Relaxed structures: I-42m Cu2CdSiTe4(110) on Pn-3m Cu2O(110)

1 cell of Cu2CdSiTe4(110) on 2 of Cu2O(110), with [1-11] along [1-11]; the film is strained by +1.7% and −2.0% in the plane and −0.2% along its normal. The learned potential PET-MAD placed the film on the substrate, for up to three pairs of terminations. DFT then relaxed up to 6 Å on each side of the interface, with the rest of the substrate held and the rest of the film rigid, and the same atoms of each slab alone.

The interface (6 Cd, 76 Cu, 32 O, 6 Si and 24 Te atoms), relaxed in r2SCAN+rVV10:
144
Lattice="4.2398 5.996 0 -4.2398 5.996 0 0 0 64" pbc="T T F"
Cu 1.817 3.002 7.447
Cu 1.818 8.998 7.447
O 0.049 3.002 8.099
O -1.995 6.001 8.129
O 2.245 6.001 8.129
O 0.049 8.998 8.099
Cu -0.877 1.411 8.257
Cu -0.875 4.595 8.262
Cu -0.877 7.407 8.257
Cu -0.875 10.591 8.262
Cu -3.097 6.001 9.575
Cu 1.143 6.001 9.575
Cu 0.923 2.997 9.762
Cu 0.923 8.993 9.762
Cu -1 1.518 11.119
O -2.087 3.004 11.142
Cu -0.996 4.486 11.113
O -4.189 6.001 11.075
O 0.05 6.001 11.075
Cu -1 7.514 11.119
O -2.087 9 11.142
Cu -0.996 10.482 11.113
Cu 1.06 2.998 12.598
Cu -3.18 5.996 12.598
Cu 1.06 5.996 12.598
Cu 1.06 8.994 12.598
Cu -1.06 1.499 14.097
O 0 2.998 14.097
Cu -1.06 4.497 14.097
Cu 3.18 4.497 14.097
O -2.12 5.996 14.097
O 2.12 5.996 14.097
Cu -1.06 7.495 14.097
O 0 8.994 14.097
Cu 1.06 2.998 15.595
Cu -3.18 5.996 15.595
Cu 1.06 5.996 15.595
Cu 1.06 8.994 15.595
O 0 0 17.095
Cu -1.06 1.499 17.095
O -2.12 2.998 17.095
O 2.12 2.998 17.095
Cu -1.06 4.497 17.095
Cu 3.18 4.497 17.095
O 0 5.996 17.095
Cu -1.06 7.495 17.095
Cu 1.06 2.998 18.593
Cu -3.18 5.996 18.593
Cu 1.06 5.996 18.593
Cu 1.06 8.994 18.593
Cu -1.06 1.499 20.092
O 0 2.998 20.092
Cu -1.06 4.497 20.092
Cu 3.18 4.497 20.092
O -2.12 5.996 20.092
O 2.12 5.996 20.092
Cu -1.06 7.495 20.092
O 0 8.994 20.092
Cu 1.06 2.998 21.591
Cu -3.18 5.996 21.591
Cu 1.06 5.996 21.591
Cu 1.06 8.994 21.591
O 0 0 23.09
Cu -1.06 1.499 23.09
O -2.12 2.998 23.09
O 2.12 2.998 23.09
Cu -1.06 4.497 23.09
Cu 3.18 4.497 23.09
O 0 5.996 23.09
Cu -1.06 7.495 23.09
Cu 1.06 2.998 24.589
Cu -3.18 5.996 24.589
Cu 1.06 5.996 24.589
Cu 1.06 8.994 24.589
O -2.064 5.952 26.035
Cu -1.076 7.485 26.028
O -0.094 9.02 26.013
Cu -1.041 1.497 26.093
O 0.08 2.965 26.131
Cu -0.987 4.462 26.066
Cu 3.099 4.526 26.075
O 2.062 6.037 26.121
Cu 1.057 9.059 27.432
Cu -3.157 5.92 27.508
Cu 1.013 6.028 27.647
Cu 1.104 2.943 27.674
Cu -1.042 1.487 28.717
O -2.034 3.068 28.796
Cu -1.091 4.593 28.939
Cu 3.143 4.477 28.989
O 0.015 11.919 28.979
O 2.101 2.989 29.23
O 0.015 6.026 29.201
Cu -1.139 7.447 29.276
Cu 1.582 6.143 30.311
Cu -2.928 6.042 30.449
Cu 1.058 2.569 30.796
Te -1.301 1.958 31.387
Cd -1.322 6.42 32.458
Te 0.674 10.429 32.553
Te 1 4.614 32.665
Si 3.064 6.106 33.044
Te -1.19 1.815 34.912
Cu 0.931 3.234 34.881
Cu 0.933 9.254 34.872
Te -1.189 7.779 35.014
Te 0.757 4.55 37.076
Te -3.154 4.559 37.077
Si -1.195 6.176 37.075
Cd 3.04 6.189 37.074
Te -1.173 7.775 39.057
Cu 0.948 3.192 39.238
Cu 0.949 9.184 39.233
Te -1.17 1.778 39.41
Te 1.086 4.559 41.395
Cd -1.2 6.189 41.391
Si 3.045 6.176 41.393
Te 0.757 10.546 41.393
Te -1.173 1.779 43.374
Cu 0.949 3.188 43.55
Cu 0.948 9.188 43.555
Te -1.17 7.774 43.727
Te 0.757 4.55 45.71
Te -3.154 4.559 45.712
Si -1.195 6.176 45.71
Cd 3.04 6.189 45.708
Te -1.173 7.775 47.692
Cu 0.948 3.192 47.872
Cu 0.949 9.184 47.868
Te -1.17 1.778 48.045
Te 1.086 4.559 50.029
Cd -1.2 6.189 50.026
Si 3.045 6.176 50.027
Te 0.757 10.546 50.028
Te -1.174 1.817 51.971
Cu 0.859 9.08 52.122
Cu 0.966 3.346 52.331
Te -1.263 7.706 52.401
Cd 2.782 5.728 53.764
Te -3.2 4.58 54.199
Si -1.196 6.19 54.484
Te 0.585 4.384 54.649
Cu 0.126 8.961 55.77
Te -1.521 7.407 56.591

The strained slab of I-42m Cu2CdSiTe4(110) alone (6 Cd, 12 Cu, 6 Si and 24 Te atoms), relaxed in r2SCAN+rVV10:
48
Lattice="4.2398 5.996 0 -4.2398 5.996 0 0 0 40.32" pbc="T T F"
Te -1.054 1.561 7.216
Te 1.054 4.65 9.02
Te 0.672 10.328 9.073
Cu 0.261 2.259 9.188
Si 3.141 6.163 9.215
Cd -1.347 5.728 9.836
Cu 0.835 3.324 11.299
Te 2.985 7.698 11.286
Cu 0.922 9.254 11.353
Te -1.231 7.813 11.663
Te -3.151 4.524 13.59
Te 0.76 4.514 13.588
Si -1.191 6.141 13.587
Cd 3.044 6.153 13.586
Te -1.169 7.74 15.569
Cu 0.951 3.157 15.75
Cu 0.952 9.148 15.745
Te -1.167 1.742 15.922
Te 1.089 4.524 17.907
Si 3.049 6.141 17.905
Cd -1.196 6.153 17.903
Te 0.76 10.51 17.905
Te -1.169 1.744 19.887
Cu 0.952 3.152 20.062
Cu 0.951 9.152 20.067
Te -1.167 7.738 20.24
Te -3.151 4.524 22.224
Te 0.76 4.514 22.223
Si -1.191 6.141 22.222
Cd 3.044 6.153 22.22
Te -1.169 7.74 24.204
Cu 0.951 3.157 24.385
Cu 0.952 9.148 24.38
Te -1.167 1.742 24.557
Te 1.089 4.524 26.542
Si 3.049 6.141 26.54
Cd -1.196 6.153 26.538
Te 0.76 10.51 26.54
Te -1.171 1.782 28.483
Cu 0.862 9.044 28.634
Cu 0.969 3.31 28.843
Te -1.26 7.671 28.913
Cd 2.786 5.692 30.276
Te -3.196 4.545 30.711
Si -1.193 6.154 30.996
Te 0.589 4.348 31.161
Cu 0.129 8.925 32.282
Te -1.518 7.371 33.103
